Relaxed structures: Fm-3m CoSi2(111) on P63/mmc C(0001)

3 cells of CoSi2(111) on 7 of C(0001), with [1-21] along [5-4-10]; the film is strained by +0.0% and +0.0% in the plane and +0.2% along its normal. The learned potential PET-MAD placed the film on the substrate, for up to three pairs of terminations. DFT then relaxed up to 6 Å on each side of the interface, with the rest of the substrate held and the rest of the film rigid, and the same atoms of each slab alone.

The interface (56 C, 12 Co and 24 Si atoms), relaxed in r2SCAN+rVV10:
92
Lattice="-1.228 6.3809 0 -4.912 -4.2539 0 0 0 38.4" pbc="T T F"
C -4.931 -2.84 6.917
C -3.703 -2.132 6.917
C -3.703 -0.713 6.917
C -1.247 -0.713 6.917
C -4.931 -0.005 6.917
C -2.475 -0.005 6.917
C -0.019 -0.005 6.917
C -4.931 1.413 6.917
C -2.475 1.413 6.917
C -3.703 2.122 6.917
C -1.247 2.122 6.917
C -3.703 3.54 6.917
C -1.247 3.54 6.917
C -2.475 4.249 6.917
C -3.69 -2.129 10.42
C -4.918 -1.42 10.421
C -2.462 -1.42 10.421
C -4.918 -0.002 10.42
C -2.462 -0.002 10.42
C -0.006 -0.002 10.42
C -3.69 0.707 10.421
C -1.234 0.707 10.421
C -3.69 2.125 10.42
C -1.234 2.125 10.42
C -4.918 2.834 10.421
C -2.462 2.834 10.421
C -2.462 4.252 10.42
C -1.234 4.961 10.421
C -4.909 -4.226 13.871
C -4.908 -2.807 13.87
C -3.681 -2.099 13.87
C -3.682 -0.679 13.87
C -1.225 -0.68 13.87
C -4.91 0.028 13.871
C -2.453 0.027 13.871
C -4.909 1.448 13.87
C -2.453 1.446 13.87
C -3.681 2.155 13.871
C -1.225 2.153 13.871
C -3.681 3.574 13.87
C -1.225 3.573 13.87
C -2.453 4.281 13.871
C -3.717 -2.066 17.321
C -4.945 -1.36 17.32
C -2.489 -1.358 17.325
C -4.945 0.059 17.316
C -2.489 0.062 17.324
C -0.032 0.06 17.322
C -3.718 0.768 17.324
C -1.261 0.767 17.324
C -3.716 2.188 17.323
C -1.261 2.187 17.316
C -4.944 2.895 17.325
C -2.489 2.896 17.318
C -2.489 4.315 17.317
C -1.261 5.022 17.316
Si -4.521 0.777 20.851
Si -0.838 1.487 20.851
Si -3.294 4.323 20.851
Co -4.112 -1.35 21.508
Co -2.884 2.196 21.507
Co -1.655 5.741 21.508
Si -2.472 0.068 22.27
Si -4.928 2.904 22.271
Si -1.244 3.613 22.271
Si -4.116 -1.347 23.797
Si -2.888 2.197 23.796
Si -1.66 5.742 23.796
Co -2.478 0.071 24.571
Co -4.934 2.906 24.571
Co -1.25 3.615 24.571
Si -4.525 0.78 25.316
Si -0.841 1.489 25.316
Si -3.297 4.325 25.316
Si -2.487 0.075 26.856
Si -4.943 2.911 26.856
Si -1.259 3.62 26.856
Co -4.533 0.787 27.626
Co -0.849 1.496 27.626
Co -3.305 4.332 27.626
Si -4.125 -1.343 28.4
Si -2.897 2.202 28.4
Si -1.669 5.747 28.4
Si -4.533 0.785 29.923
Si -0.849 1.494 29.923
Si -3.305 4.33 29.923
Co -4.123 -1.342 30.701
Co -2.895 2.203 30.701
Co -1.667 5.748 30.701
Si -2.488 0.078 31.319
Si -4.944 2.914 31.319
Si -1.26 3.623 31.319

The strained slab of Fm-3m CoSi2(111) alone (12 Co and 24 Si atoms), relaxed in r2SCAN+rVV10:
36
Lattice="-1.228 6.3809 0 -4.912 -4.2539 0 0 0 24" pbc="T T F"
Si -4.517 0.771 6.768
Si -0.833 1.48 6.768
Si -3.289 4.316 6.768
Co -4.107 -1.356 7.422
Co -2.88 2.189 7.422
Co -1.651 5.734 7.422
Si -2.468 0.061 8.178
Si -4.924 2.897 8.178
Si -1.24 3.606 8.178
Si -4.11 -1.356 9.706
Si -2.882 2.189 9.706
Si -1.654 5.734 9.706
Co -2.471 0.062 10.477
Co -4.927 2.898 10.477
Co -1.243 3.607 10.477
Si -4.518 0.771 11.221
Si -0.834 1.48 11.221
Si -3.29 4.316 11.221
Si -2.48 0.065 12.762
Si -4.936 2.901 12.762
Si -1.252 3.61 12.762
Co -4.525 0.777 13.531
Co -0.842 1.486 13.531
Co -3.297 4.322 13.531
Si -4.118 -1.353 14.306
Si -2.89 2.192 14.306
Si -1.662 5.737 14.306
Si -4.526 0.775 15.828
Si -0.842 1.484 15.828
Si -3.298 4.32 15.828
Co -4.116 -1.352 16.606
Co -2.888 2.192 16.606
Co -1.66 5.737 16.606
Si -2.481 0.067 17.224
Si -4.937 2.903 17.224
Si -1.253 3.612 17.224
